Relaxed structures from a DFT study of gaseous IrH(chd); name: (1,3-cyclohexadiene)hydridoiridium

They can include metastable forms and fragments. An ion may have rearranged or come apart. Learned potentials proposed many of the starting structures.

The cation of IrH(chd) (6 C, 9 H and 1 Ir atoms, charge +1, doublet), relaxed in ωB97X-D3(BJ):
16
pbc="F F F"
Ir -1.498 0.272 1.035
H -2.269 -0.366 -0.214
C 0.361 -1.139 -0.774
C 0.193 0.263 -1.386
C -0.25 1.249 -0.321
C 0.415 1.249 0.969
C 0.571 -0.04 1.531
C 0.033 -1.107 0.706
H -0.299 -1.867 -1.268
H 1.389 -1.522 -0.883
H 1.13 0.642 -1.826
H -0.553 0.255 -2.193
H -0.623 2.216 -0.678
H 0.612 2.16 1.543
H 0.895 -0.187 2.566
H -0.107 -2.078 1.195

The anion of IrH(chd) (6 C, 9 H and 1 Ir atoms, charge -1, doublet), relaxed in ωB97X-D3(BJ):
16
pbc="F F F"
Ir -0.959 0.301 -1.477
H -2.501 0.954 -1.607
C 0.244 0.897 1.139
C -0.437 -0.485 1.313
C -0.579 -1.21 -0.024
C 0.524 -1.175 -0.954
C 1.16 0.097 -1.112
C 0.592 1.167 -0.323
H -0.427 1.699 1.49
H 1.157 0.953 1.768
H 0.141 -1.106 2.029
H -1.444 -0.361 1.749
H -1.143 -2.152 0.03
H 0.773 -2.014 -1.615
H 1.911 0.261 -1.893
H 0.989 2.174 -0.513
